Relaxed surfaces of Zr4C3N (R-3m)

Miller indices refer to the conventional cell with roughly a = 3.3 Å, c = 32.4 Å. A slab's termination, or an adsorbate's site, needn't be the most stable one. Unless it was free, the lattice is the bulk crystal's, which may come from another functional.

A (01-18) slab (12 C, 4 N and 16 Zr atoms), relaxed in RPBE:
32
Lattice="3.3314 0 0 0 13.3105 0 0 0 22.1289" pbc="T T F"
C 0 6.599 7.504
C 0 9.983 7.504
C 0 0.047 7.571
N 0 3.295 7.591
Zr 1.666 4.988 7.639
Zr 1.666 8.302 7.603
Zr 1.666 11.633 7.617
Zr 1.666 1.645 7.696
N 1.666 1.653 9.853
Zr 0 3.358 9.925
C 1.666 4.948 9.859
Zr 0 6.658 9.905
C 1.666 8.303 9.861
Zr 0 9.954 9.888
C 1.666 11.664 9.873
Zr 0 13.255 9.908
Zr 1.666 1.693 12.22
Zr 1.666 4.995 12.241
Zr 1.666 8.29 12.224
Zr 1.666 11.59 12.204
C 0 3.284 12.256
C 0 6.645 12.268
C 0 10 12.27
N 0 13.295 12.276
Zr 0 13.303 14.433
Zr 0 3.315 14.512
Zr 0 6.646 14.526
Zr 0 9.96 14.49
N 1.666 11.653 14.538
C 1.666 1.591 14.558
C 1.666 4.965 14.625
C 1.666 8.349 14.625

A (01-18) slab with CO added as an adsorbate (25 C, 8 N, 1 O and 32 Zr atoms), relaxed in RPBE with the first 32 atoms held:
66
Lattice="6.6627 0 0 0 13.3105 0 0 0 22.1289" pbc="T T F"
C 0 0.047 6.321
C 3.331 0.047 6.321
N 0 3.295 6.341
N 3.331 3.295 6.341
C 0 6.599 6.254
C 3.331 6.599 6.254
C 0 9.983 6.254
C 3.331 9.983 6.254
Zr 1.666 1.645 6.446
Zr 4.997 1.645 6.446
Zr 1.666 4.988 6.389
Zr 4.997 4.988 6.389
Zr 1.666 8.302 6.353
Zr 4.997 8.302 6.353
Zr 1.666 11.633 6.367
Zr 4.997 11.633 6.367
N 1.666 1.653 8.603
N 4.997 1.653 8.603
C 1.666 4.948 8.609
C 4.997 4.948 8.609
C 1.666 8.303 8.611
C 4.997 8.303 8.611
Zr 0 9.954 8.638
Zr 3.331 9.954 8.638
C 1.666 11.664 8.623
C 4.997 11.664 8.623
Zr 0 3.358 8.675
Zr 3.331 3.358 8.675
Zr 0 6.658 8.655
Zr 3.331 6.658 8.655
Zr 0 13.255 8.658
Zr 3.331 13.255 8.658
Zr 4.997 1.669 10.938
Zr 1.666 11.596 10.942
Zr 4.997 11.598 10.943
Zr 1.666 1.681 10.966
C 0.004 3.285 11.021
C 3.327 3.285 11.021
Zr 1.666 4.982 10.973
Zr 4.997 4.99 11.001
C 0.004 6.646 11.041
C 3.327 6.646 11.041
Zr 1.666 8.3 10.972
Zr 4.997 8.314 10.952
C 0 10.003 11.017
C 3.332 10.003 11.017
N 0.001 13.289 11.021
N 3.33 13.289 11.021
Zr 3.397 3.226 13.247
Zr 6.598 3.226 13.247
Zr 0.008 9.992 13.229
Zr 3.323 9.992 13.229
Zr 0.005 13.28 13.175
Zr 3.326 13.28 13.175
C 1.666 1.578 13.304
C 4.997 1.606 13.307
Zr 3.393 6.729 13.265
Zr 6.602 6.729 13.265
N 1.666 11.648 13.283
N 4.997 11.651 13.298
C 4.997 4.963 13.359
C 4.997 8.337 13.354
C 1.665 8.367 13.369
C 1.665 4.977 13.55
C 1.663 4.942 14.873
O 1.66 4.914 16.074

A (01-18) slab with CO added as an adsorbate (25 C, 8 N, 1 O and 32 Zr atoms), relaxed in RPBE with the first 32 atoms held:
66
Lattice="6.6627 0 0 0 13.3105 0 0 0 22.1289" pbc="T T F"
C 0 0.047 6.321
C 3.331 0.047 6.321
N 0 3.295 6.341
N 3.331 3.295 6.341
C 0 6.599 6.254
C 3.331 6.599 6.254
C 0 9.983 6.254
C 3.331 9.983 6.254
Zr 1.666 1.645 6.446
Zr 4.997 1.645 6.446
Zr 1.666 4.988 6.389
Zr 4.997 4.988 6.389
Zr 1.666 8.302 6.353
Zr 4.997 8.302 6.353
Zr 1.666 11.633 6.367
Zr 4.997 11.633 6.367
N 1.666 1.653 8.603
N 4.997 1.653 8.603
C 1.666 4.948 8.609
C 4.997 4.948 8.609
C 1.666 8.303 8.611
C 4.997 8.303 8.611
Zr 0 9.954 8.638
Zr 3.331 9.954 8.638
C 1.666 11.664 8.623
C 4.997 11.664 8.623
Zr 0 3.358 8.675
Zr 3.331 3.358 8.675
Zr 0 6.658 8.655
Zr 3.331 6.658 8.655
Zr 0 13.255 8.658
Zr 3.331 13.255 8.658
Zr 4.988 11.6 10.941
Zr 1.654 1.669 11.01
Zr 4.992 1.669 10.975
C 0 3.283 11.014
C 3.331 3.285 11.007
Zr 1.669 4.996 10.986
Zr 5.001 5.001 10.974
C 0 6.647 11.012
C 3.332 6.647 11.011
Zr 1.665 8.293 10.963
Zr 4.997 8.298 10.972
C 3.333 9.998 11.014
C 6.661 10 11.015
Zr 1.667 11.605 10.98
N 0.002 13.3 11.015
N 3.338 13.292 11.047
Zr 3.371 3.37 13.249
Zr 0.016 9.948 13.234
Zr 3.313 9.943 13.237
N 1.67 11.576 13.247
C 1.705 1.647 13.312
C 4.995 1.597 13.297
Zr 6.628 3.359 13.259
Zr 0.006 6.658 13.268
Zr 3.331 6.658 13.269
N 4.988 11.688 13.317
Zr 3.416 13.257 13.329
Zr 6.582 13.273 13.259
C 1.666 4.974 13.378
C 5.005 4.961 13.367
C 1.667 8.342 13.37
C 4.998 8.341 13.374
C 1.531 0.918 14.532
O 2.51 0.545 15.315
